Relaxed point defects in LaTa7O19 (P-6c2)

Each is one defect in a periodic cell, named by the atoms that it adds and removes. Nearby atoms may have rearranged, and its site needn't be the most stable one. Unless it was free, the lattice is the bulk crystal's, which may come from another functional.

Hf in place of one La atom (HfLa5O114Ta42, charge +1), loosely relaxed in r2SCAN:
162
Lattice="9.3643 5.4065 0 0 10.8129 0 0 0 20.0305" pbc="T T T"
Ta 0.002 3.472 0.007
Ta 6.357 3.672 0.007
La 3.121 5.407 -0.001
Ta 3.005 9.076 0.007
La 6.243 10.812 0.002
O 1.617 3.746 1.116
O 5.316 4.938 1.116
O 8.835 7.174 1.099
O 2.428 7.542 1.116
O 4.587 9.303 1.131
O 8.373 10.132 1.131
O 1.803 10.396 1.093
O 5.762 13 1.129
O 8.098 14.873 1.095
O 3.119 5.411 2.563
O 6.237 10.802 2.581
O 0.011 10.806 2.933
O 6.983 8.604 3.028
O 3.969 11.284 3.02
O 7.761 12.549 3.026
O 1.776 1.861 3.077
O 3.99 3.244 3.053
Ta 1.988 3.798 3.119
Ta 5.088 5.229 3.119
O 0.805 5.737 3.056
O 6.885 6 3.08
Ta 2.275 7.195 3.117
O 4.582 7.239 3.053
Ta 8.375 7.162 3.133
O 0.691 8.317 3.075
Ta 5.039 9.191 3.115
Ta 8.232 10.572 3.117
Ta 2.036 10.808 3.132
Ta 5.461 12.654 3.116
Ta 8.331 14.485 3.133
O 9.361 8.906 3.292
O 3.027 9.062 3.283
O 6.33 14.46 3.296
O 2.091 4.058 5
O 4.813 5.193 5.001
O 2.466 6.979 4.997
O 8.665 6.992 5.007
O 5.16 9.474 4.984
O 7.938 10.546 4.988
O 1.742 10.636 5.005
O 5.618 12.411 4.987
O 8.342 14.817 5.007
O 0.005 3.592 6.652
O 6.252 3.612 6.651
O 3.109 9.014 6.655
O 3.9 3.143 6.936
Ta 1.997 3.748 6.891
Ta 5.13 5.268 6.892
O 0.777 5.858 6.929
Ta 2.245 7.215 6.888
O 4.69 7.214 6.93
Ta 8.469 7.216 6.888
O 7.003 8.555 6.931
Ta 5.1 9.157 6.884
Ta 2.022 10.696 6.89
Ta 8.253 10.655 6.887
O 3.915 11.281 6.932
Ta 5.383 12.634 6.885
O 7.809 12.598 6.929
Ta 8.249 14.539 6.889
O 1.604 1.809 6.957
O 7.003 5.889 6.955
O 0.756 8.51 6.957
O 0.003 10.811 7.343
O 6.242 10.811 7.347
O 3.122 5.408 7.364
O 1.606 3.837 8.871
O 5.242 4.886 8.873
O 2.518 7.505 8.87
O 8.752 7.504 8.87
O 4.725 9.238 8.86
O 2.127 10.302 8.872
O 8.366 10.29 8.862
O 5.639 12.914 8.862
O 7.854 14.638 8.87
La 0.001 -0.001 10.013
La 3.121 5.407 10.024
Ta 3.119 9.014 10.014
Ta 9.361 9.008 10.014
La 6.241 10.812 10.012
Ta 6.246 14.416 10.013
O 0.615 2.096 11.163
O 4.639 3.831 11.173
O 0.999 4.874 11.173
O 7.242 4.889 11.164
O 3.722 7.51 11.175
O 1.504 9.226 11.161
O 7.754 9.235 11.161
O 4.123 10.285 11.163
O 6.845 12.911 11.162
O 3.12 5.409 12.687
O 0.002 10.812 12.685
O 6.241 10.811 12.664
Ta 0.91 1.804 13.132
O 2.36 3.162 13.105
Ta 4.27 3.748 13.146
Ta 1.113 5.233 13.149
Ta 7.347 5.285 13.133
O 5.451 5.876 13.103
O 1.549 7.185 13.102
Ta 3.979 7.228 13.148
O 7.747 7.212 13.07
O 5.454 8.56 13.105
Ta 1.105 9.111 13.131
Ta 7.368 9.146 13.143
Ta 4.242 10.664 13.147
O 2.384 11.323 13.069
O 8.587 11.259 13.099
O 4.69 12.619 13.105
Ta 7.112 12.614 13.144
O 8.601 13.914 13.07
O 3.104 9.024 13.381
O 9.362 8.99 13.387
O 6.261 14.425 13.387
O 0.689 1.567 15.02
O 4.195 4.072 15.044
O 1.424 5.148 15.047
O 7.67 5.215 15.019
O 3.737 7.014 15.05
O 1.015 9.419 15.02
O 7.27 9.457 15.033
O 4.557 10.595 15.036
O 6.896 12.375 15.032
O 0.004 3.511 16.723
O 6.325 3.657 16.723
O 3.033 9.066 16.737
Ta 0.993 1.771 16.878
Ta 4.324 3.807 16.914
Ta 1.128 5.166 16.916
Ta 7.344 5.381 16.876
Ta 3.925 7.262 16.918
O 7.606 7.252 16.938
Ta 1.025 9.048 16.878
Ta 7.379 9.194 16.915
Ta 4.271 10.65 16.917
O 2.504 11.458 16.942
Ta 7.066 12.602 16.914
O 8.632 13.77 16.938
O 2.378 3.221 17.001
O 5.404 5.865 16.996
O 1.568 7.144 17.004
O 5.388 8.628 16.983
O 8.55 11.149 16.984
O 4.798 12.652 16.982
O 0.012 10.812 17.18
O 3.123 5.418 17.451
O 6.238 10.811 17.472
O 0.552 1.796 18.921
O 4.781 3.905 18.898
O 0.985 4.723 18.9
O 7.538 4.982 18.917
O 3.595 7.598 18.898
O 7.75 9.14 18.914
O 1.275 9.431 18.922
O 4.041 10.344 18.915
O 6.932 12.953 18.914
Hf 0.004 10.813 19.952
